Relaxed surfaces of WAl2O6 (P6/mcc)

Miller indices refer to the conventional cell with roughly a = 8.4 Å, c = 11.9 Å. A slab's termination, or an adsorbate's site, needn't be the most stable one. Unless it was free, the lattice is the bulk crystal's, which may come from another functional.

A (11-20) slab (36 Al, 108 O and 18 W atoms), relaxed in r2SCAN with the first 56 atoms held:
162
Lattice="12.1494 0 0 0 14.8309 0 0 0 27.5839" pbc="T T F"
W 3.037 7.415 11.651
W 9.112 7.415 11.651
O 1.919 3.301 12.464
O 10.231 3.301 12.464
Al 0 3.366 12.527
O 4.156 11.53 12.464
Al 6.075 11.465 12.527
O 7.993 11.53 12.464
O 6.075 3.376 12.552
Al 0 6.491 12.58
O 6.075 6.507 12.559
O 0 8.324 12.559
Al 6.075 8.34 12.58
O 0 11.455 12.552
O 1.919 6.469 12.668
O 10.231 6.469 12.668
O 4.156 8.362 12.668
O 7.993 8.362 12.668
O 0 4.948 13.459
Al 6.075 4.974 13.456
O 4.156 5.061 13.48
O 7.993 5.061 13.48
O 1.919 9.77 13.48
O 10.231 9.77 13.48
Al 0 9.857 13.456
O 6.075 9.883 13.459
W 3.037 3.708 13.792
W 9.112 3.708 13.792
W 3.037 11.123 13.792
W 9.112 11.123 13.792
O 4.156 2.354 14.104
Al 6.075 2.441 14.128
O 7.993 2.354 14.104
O 0 2.468 14.125
Al 0 12.39 14.128
O 6.075 12.363 14.125
O 1.919 12.477 14.104
O 10.231 12.477 14.104
O 1.919 0.947 14.916
O 10.231 0.947 14.916
O 4.156 13.884 14.916
O 7.993 13.884 14.916
Al 0 0.924 15.004
O 6.075 0.908 15.025
O 6.075 4.04 15.032
O 0 10.791 15.032
O 0 13.923 15.025
Al 6.075 13.907 15.004
Al 0 4.05 15.057
O 1.919 4.115 15.12
O 10.231 4.115 15.12
O 4.156 10.716 15.12
O 7.993 10.716 15.12
Al 6.075 10.781 15.057
W 3.037 0 15.933
W 9.112 0 15.933
O 8.868 2.438 7.589
O 10.091 10.698 7.867
O 7.61 0.357 8.026
O 4.735 4.106 7.988
O 8.037 4.735 7.973
O 1.324 10.785 7.972
O 10.704 14.406 8.048
O 4.419 1.581 8.429
W 9.359 0.787 8.478
Al 6.465 4.128 8.545
O 1.723 13.267 8.482
W 9.63 3.892 8.585
O 11.196 4.892 8.575
O 7.025 9.74 8.601
Al 11.749 10.843 8.55
O 4.332 12.613 8.626
O 1.816 2.151 8.667
O 10.889 2.248 8.672
O 7.508 12.421 8.661
W 8.438 10.881 8.762
Al 6.076 0.92 8.916
W 3.394 3.099 8.879
W 2.714 11.723 8.869
Al 0.081 13.935 9
O 2.141 4.598 9.142
O 3.925 10.186 9.127
O 6.566 2.548 9.512
Al 5.883 12.831 9.519
Al 0.275 1.989 9.584
O 11.694 12.333 9.596
Al 0.476 4.923 9.723
Al 5.555 9.857 9.747
O 5.9 14.448 10.022
O 0.27 0.369 10.125
O 6.138 4.912 10.12
O 12.049 9.921 10.06
O 9.192 0.763 10.166
O 9.162 3.797 10.204
O 8.97 10.719 10.354
O 4.008 3.098 10.583
O 4.136 6.472 10.619
O 7.969 6.572 10.592
O 10.26 8.231 10.561
O 1.929 8.376 10.635
O 2.107 11.678 10.575
O 0.134 3.419 10.707
O 0.126 6.4 10.722
Al 6.045 6.541 10.742
Al 0.022 8.279 10.724
O 5.946 8.418 10.738
O 5.97 11.396 10.667
Al 5.741 3.354 10.859
Al 0.377 11.441 10.876
Al 6.452 4.025 16.707
Al 11.816 10.77 16.725
O 12.02 1.003 16.846
Al 12.12 13.956 16.842
Al 6.097 0.863 16.86
O 8.003 0.961 16.949
O 12.045 3.981 16.917
O 6.209 10.834 16.877
O 6.201 13.815 16.862
O 4.185 0.816 17.023
O 8.182 4.262 17.009
O 10.082 10.514 17.001
O 10.211 13.888 16.965
O 1.894 13.987 16.992
O 2.895 3.303 17.23
O 3.117 8.179 17.418
O 3.087 11.212 17.38
O 5.974 2.506 17.524
O 6.345 7.784 17.459
O 0.063 12.327 17.464
O 11.975 7.033 17.562
Al 11.63 2.442 17.837
Al 6.55 12.338 17.861
O 5.619 4.918 17.988
Al 6.35 9.404 18
Al 11.958 5.415 18.065
O 0.491 9.963 18.072
O 8.216 12.013 18.442
O 10 2.771 18.457
Al 6.156 6.52 18.584
W 8.788 4.308 18.715
Al 0.001 8.336 18.668
W 9.469 10.515 18.705
W 2.363 3.465 18.822
O 1.433 5.005 18.923
O 7.891 9.566 18.916
O 4.814 9.664 18.912
O 0.95 2.324 18.983
Al 5.674 3.427 19.034
O 10.406 5.198 18.958
W 3.555 11.308 18.999
Al 0.391 11.544 19.039
O 5.122 12.307 19.009
O 7.798 5.851 19.102
W 3.284 8.202 19.106
O 10.494 8.996 19.155
O 4.629 6.99 19.536
O 7.399 3.37 19.612
O 1.536 7.772 19.558
O 10.81 11.521 19.596
O 1.962 12.15 19.611
O 4.017 3.283 19.716
O 2.793 9.854 19.995

A (11-20) slab (36 Al, 108 O and 18 W atoms), relaxed in r2SCAN with the first 70 atoms held:
162
Lattice="12.1494 0 0 0 14.8309 0 0 0 27.7876" pbc="T T F"
Al 0 0.924 11.739
O 1.919 0.947 11.651
O 10.231 0.947 11.651
O 4.156 13.884 11.651
Al 6.075 13.907 11.739
O 7.993 13.884 11.651
O 6.075 0.908 11.76
Al 0 4.05 11.792
O 6.075 4.04 11.767
O 0 10.791 11.767
Al 6.075 10.781 11.792
O 0 13.923 11.76
O 1.919 4.115 11.855
O 10.231 4.115 11.855
O 4.156 10.716 11.855
O 7.993 10.716 11.855
W 3.037 0 12.668
W 9.112 0 12.668
Al 6.075 4.05 13.543
O 4.156 4.115 13.48
O 7.993 4.115 13.48
O 1.919 10.716 13.48
O 10.231 10.716 13.48
Al 0 10.781 13.543
O 0 0.908 13.575
Al 6.075 0.924 13.596
O 0 4.04 13.568
O 6.075 10.791 13.568
Al 0 13.907 13.596
O 6.075 13.923 13.575
O 4.156 0.947 13.684
O 7.993 0.947 13.684
O 1.919 13.884 13.684
O 10.231 13.884 13.684
Al 0 2.441 14.472
O 1.919 2.354 14.497
O 10.231 2.354 14.497
O 6.075 2.468 14.475
O 0 12.363 14.475
Al 6.075 12.39 14.472
O 4.156 12.477 14.497
O 7.993 12.477 14.497
W 3.037 3.708 14.808
W 9.112 3.708 14.808
W 3.037 11.123 14.808
W 9.112 11.123 14.808
O 6.075 4.948 15.141
Al 0 4.974 15.144
O 1.919 5.061 15.12
O 10.231 5.061 15.12
O 4.156 9.77 15.12
O 7.993 9.77 15.12
O 0 9.883 15.141
Al 6.075 9.857 15.144
O 4.156 6.469 15.933
O 7.993 6.469 15.933
O 1.919 8.362 15.933
O 10.231 8.362 15.933
O 0 3.376 16.049
O 0 6.507 16.041
Al 6.075 6.491 16.02
Al 0 8.34 16.02
O 6.075 8.324 16.041
O 6.075 11.455 16.049
O 4.156 3.301 16.136
O 7.993 3.301 16.136
Al 6.075 3.366 16.073
Al 0 11.465 16.073
O 1.919 11.53 16.136
O 10.231 11.53 16.136
O 4.274 6.425 7.238
O 7.886 6.443 7.233
O 1.812 8.388 7.233
O 10.348 8.406 7.238
Al 6.081 6.767 7.517
Al 0.006 8.064 7.517
O 12.133 6.347 7.557
O 6.058 8.484 7.557
W 3.043 7.407 8.186
W 9.117 7.424 8.186
O 1.759 3.328 9.046
O 10.393 3.328 9.045
O 4.318 11.502 9.045
O 7.833 11.503 9.046
O 2.011 6.455 9.236
O 8.085 8.376 9.236
O 6.074 3.327 9.299
Al 12.126 6.448 9.294
O 6.081 6.531 9.339
O 10.135 6.482 9.27
O 0.006 8.3 9.339
O 4.061 8.349 9.27
Al 6.052 8.383 9.294
O -0.001 11.504 9.299
Al 0.001 3.422 9.383
Al 6.076 11.409 9.383
Al 6.076 4.88 10.095
O 8.066 4.988 10.146
O 1.991 9.843 10.146
Al 0.001 9.951 10.095
O 4.086 4.993 10.15
O 10.161 9.838 10.15
O 0 5.004 10.27
O 6.074 9.827 10.27
W 2.945 3.687 10.443
W 9.206 3.683 10.444
W 3.131 11.148 10.444
W 9.02 11.144 10.443
O 4.048 2.363 10.799
Al 6.076 2.445 10.807
O 8.1 2.36 10.798
Al 0.002 12.386 10.807
O 2.025 12.471 10.798
O 10.123 12.467 10.799
O 0 2.483 10.895
O 6.075 12.348 10.895
W 3.018 7.384 16.949
W 9.093 7.447 16.949
Al 0.495 3.275 17.696
Al 6.569 11.556 17.696
O 6.024 3.578 17.892
O 1.89 6.42 17.936
Al 12.106 6.404 17.88
O 6.127 6.548 17.862
O 0.052 8.282 17.862
Al 6.032 8.427 17.88
O 7.964 8.411 17.936
O 12.098 11.253 17.892
O 2.251 3.494 17.998
O 10.221 6.549 17.991
O 4.146 8.282 17.991
O 8.326 11.337 17.998
O 9.526 2.286 18.141
O 3.452 12.545 18.141
O 12.044 4.754 18.621
O 5.969 10.077 18.621
O 8.358 4.75 18.717
Al 6.594 5.135 18.73
Al 0.519 9.696 18.73
O 2.283 10.081 18.717
O 0.045 2.183 18.917
O 6.119 12.648 18.917
W 8.83 3.158 19.415
W 2.755 11.673 19.415
Al 5.806 3.015 19.661
W 2.752 3.673 19.721
W 8.827 11.158 19.721
Al 11.881 11.816 19.661
O 3.429 5.218 19.845
O 9.503 9.613 19.845
O 7.375 2.182 19.955
O 4.146 2.509 20.015
Al 11.869 3.485 19.998
Al 5.794 11.346 19.998
O 10.221 12.322 20.015
O 1.301 12.649 19.955
O 6.121 4.593 20.27
O 0.047 10.238 20.27
O 10.211 3.446 20.601
O 4.136 11.384 20.601
O 1.297 3.668 20.842
O 7.371 11.162 20.842

A (10-10) slab (24 Al, 72 O and 12 W atoms), relaxed in r2SCAN with the first 46 atoms held:
108
Lattice="8.5626 0 0 0 12.1494 0 0 0 28.1634" pbc="T T F"
Al 0.929 0 11.507
O 7.655 0 11.523
O 1.016 1.919 11.485
O 7.546 4.156 11.485
O 0.908 6.075 11.523
Al 7.634 6.075 11.507
O 7.546 7.993 11.485
O 1.016 10.231 11.485
W 0 3.037 12.431
W 0 9.112 12.431
O 0.908 0 13.34
O 7.655 6.075 13.34
Al 7.634 0 13.356
O 7.546 1.919 13.378
O 1.016 4.156 13.378
Al 0.929 6.075 13.356
O 1.016 7.993 13.378
O 7.546 10.231 13.378
O 1.829 1.919 14.785
O 6.734 4.156 14.785
O 6.734 7.993 14.785
O 1.829 10.231 14.785
Al 1.804 0 14.873
O 6.755 0 14.899
O 1.808 6.075 14.899
Al 6.758 6.075 14.873
O 5.094 1.919 15.732
O 3.469 4.156 15.732
O 3.469 7.993 15.732
O 5.094 10.231 15.732
O 3.381 0 15.807
Al 5.157 0 15.797
Al 3.405 6.075 15.797
O 5.182 6.075 15.807
W 2.141 3.037 16.139
W 6.422 3.037 16.139
W 2.141 9.112 16.139
W 6.422 9.112 16.139
O 0.9 0 16.471
Al 7.687 0 16.481
O 7.75 1.919 16.546
O 0.813 4.156 16.546
Al 0.876 6.075 16.481
O 7.662 6.075 16.471
O 0.813 7.993 16.546
O 7.75 10.231 16.546
O 2.111 7.801 7.064
O 6.366 10.438 7.066
O 5.825 1.662 7.203
O 2.603 4.394 7.191
O 2.401 0.104 7.441
O 6.212 5.979 7.462
Al 2.261 6.102 7.57
Al 6.217 12.12 7.585
O 8.02 8.151 8.168
O 0.635 10.387 8.18
Al 0.936 0.146 8.375
O 1.163 2.227 8.429
Al 7.565 5.561 8.441
W 1.783 9.026 8.428
O 7.703 0.301 8.547
O 7.362 3.725 8.457
O 0.766 5.813 8.547
W 6.678 9.237 8.455
W 5.89 2.758 8.695
W 2.559 3.248 8.655
O 3.2 10.013 8.732
Al 5.18 6.266 8.839
O 5.317 8.155 8.786
O 3.768 1.893 8.947
O 4.763 4.161 8.905
Al 3.373 12.054 8.863
O 3.358 6.334 8.997
O 5.159 11.868 9.035
O 1.604 8.025 9.899
O 6.923 10.227 9.918
O 1.876 0.007 9.975
O 6.675 6.028 9.98
Al 1.82 6.123 10.04
O 2.23 4.233 10.103
Al 6.704 12.118 10.062
O 6.211 1.82 10.178
O 6.092 0.037 17.38
O 2.47 6.112 17.38
Al 6.046 6.052 17.433
Al 2.517 12.127 17.433
O 2.471 1.908 17.476
O 6.144 4.155 17.49
O 6.091 7.983 17.476
O 2.418 10.23 17.49
Al 5.33 0.525 18.846
Al 3.232 6.6 18.846
O 4.981 6.007 18.907
O 3.582 12.081 18.907
O 4.984 2.283 19.012
O 3.578 8.357 19.012
O 2.564 3.445 19.756
O 5.998 9.519 19.756
O 5.659 0.062 20.446
W 3.964 2.761 20.418
O 2.903 6.137 20.447
W 4.599 8.836 20.418
Al 4.569 5.808 20.726
Al 3.994 11.882 20.726
O 4.821 4.147 21.277
O 3.741 10.222 21.277
O 3.406 1.302 21.382
O 5.156 7.377 21.383

A (11-21) slab (36 Al, 108 O and 18 W atoms), relaxed in r2SCAN with the first 66 atoms held:
162
Lattice="14.8309 0 0 7.4154 12.8817 0 0 0 28.0835" pbc="T T F"
O 13.884 5.778 11.6
O 5.061 1.682 11.679
Al 2.441 3.707 11.706
O 12.363 3.706 11.709
O 13.884 12.183 11.702
O 10.716 12.116 11.894
O 18.945 7.956 12.151
Al 4.974 3.483 12.34
O 9.883 3.484 12.337
O 15.778 7.888 12.344
O 8.362 1.412 12.445
O 17.185 5.508 12.366
O 11.53 1.344 12.638
Al 18.881 9.745 12.849
O 10.791 9.737 12.872
O 13.923 9.734 12.879
Al 15.755 9.727 12.899
W 7.415 0.019 13.032
O 5.061 5.301 12.954
W 11.123 6.46 13.032
W 18.539 6.46 13.032
O 12.477 7.618 13.11
O 3.376 3.183 13.193
O 6.507 3.185 13.186
Al 8.34 3.192 13.166
Al 11.465 3.175 13.216
O 18.945 11.576 13.427
O 15.778 11.508 13.619
O 8.362 5.031 13.721
O 9.77 7.411 13.698
Al 12.39 9.436 13.725
O 17.299 9.435 13.728
O 11.53 4.963 13.913
O 3.301 0.804 14.17
O 6.469 0.736 14.363
Al 9.857 9.213 14.359
O 19.779 9.214 14.356
O 12.477 11.238 14.385
O 6.469 7.141 14.464
O 18.132 7.073 14.657
Al 3.366 2.592 14.868
Al 6.491 2.575 14.918
O 8.324 2.582 14.898
O 11.455 2.584 14.891
O 9.77 11.031 14.973
O 9.77 0.466 15.129
W 7.415 5.748 15.051
W 11.123 12.189 15.051
W 18.539 12.189 15.051
Al 6.491 8.922 15.185
O 8.324 8.915 15.205
O 11.455 8.912 15.212
Al 18.197 8.904 15.235
O 3.301 4.423 15.446
O 6.469 4.355 15.638
O 12.477 0.259 15.717
O 4.948 2.283 15.747
Al 9.857 2.284 15.744
O 6.469 10.76 15.74
O 18.132 10.693 15.932
O 11.53 6.533 16.189
O 2.468 2.061 16.375
Al 12.39 2.06 16.378
O 9.77 4.085 16.404
O 8.362 6.465 16.382
O 8.362 12.87 16.483
O 18.245 8.02 6.949
O 13.18 1.415 7.565
O 9.404 8.071 7.809
O 11.474 10.03 7.868
O 15.392 3.112 8.054
O 12.004 7.005 8.303
O 17.36 4.723 8.54
W 14.469 1.703 8.642
W 10.875 8.423 8.574
W 18.581 8.415 8.57
O 19.842 9.657 8.577
O 0.699 0.177 8.795
Al 12.212 5.398 8.909
Al 11.425 11.341 9.031
Al 15.724 4.65 9.073
O 13.809 4.833 9.212
O 17.169 9.302 9.232
O 4.145 0.199 9.289
O 10.909 4.432 9.253
O 4.313 6.835 9.449
O 18.393 11.864 9.406
Al 3.749 5.233 9.535
Al 8.144 11.523 9.545
O 15.814 6.508 9.706
O 9.793 11.05 9.786
Al 19.95 11.014 9.916
O 6.853 10.642 10.041
O 10.708 1.904 10.132
O 13.831 2.293 10.192
O 10.519 8.674 10.3
O 13.804 8.519 10.41
O 12.31 10.637 10.395
Al 17.303 10.8 10.369
Al 10.803 3.59 10.743
O 20.259 12.679 10.741
O 15.727 3.973 10.826
O 4.061 4.084 10.825
Al 13.897 4.014 10.899
W 3.745 0.716 11.011
O 2.397 1.849 11.046
W 14.823 7.185 11.027
W 11.188 0.462 11.083
O 15.727 10.272 11.144
O 18.877 10.213 11.178
Al 10.725 10.296 11.24
Al 13.92 10.331 11.159
O 10.828 6.058 11.364
O 17.143 12.342 11.437
O 5.104 6.306 16.646
O 11.418 12.591 16.719
Al 11.521 8.353 16.843
Al 8.326 8.318 16.924
O 6.519 8.377 16.939
O 18.2 8.436 16.905
O 12.434 3.918 17.037
W 3.643 5.305 17.001
W 11.085 5.051 17.073
W 7.423 11.464 17.056
Al 15.765 1.753 17.185
O 10.77 1.683 17.258
O 13.935 1.794 17.258
Al 4.028 2.177 17.34
O 16.818 5.97 17.342
Al 4.943 7.848 17.714
O 9.937 8.012 17.688
O 8.442 10.13 17.673
O 11.728 9.975 17.783
O 15.831 3.474 17.891
O 4.123 3.863 17.951
O 15.394 8.007 18.042
Al 17.127 7.635 18.168
O 12.454 7.599 18.298
O 21.263 12.141 18.377
Al 11.082 0.535 18.548
Al 14.102 7.126 18.538
O 17.933 11.814 18.635
O 18.684 6.785 18.678
O 3.922 1.335 18.83
O 10.686 5.568 18.794
O 1.022 0.934 18.872
O 19.908 9.347 18.852
Al 13.938 1.117 19.011
Al 10.822 7.307 19.052
Al 2.619 0.369 19.175
O 14.132 5.59 19.288
W 15.193 4.064 19.441
O 12.301 1.044 19.543
O 17.235 8.992 19.507
W 11.371 10.226 19.51
W 18.496 10.233 19.514
O 10.242 11.644 19.78
O 14.27 2.655 20.03
O 10.772 8.619 20.215
O 12.842 10.578 20.275
O 16.482 4.352 20.518
O 18.832 10.629 21.134
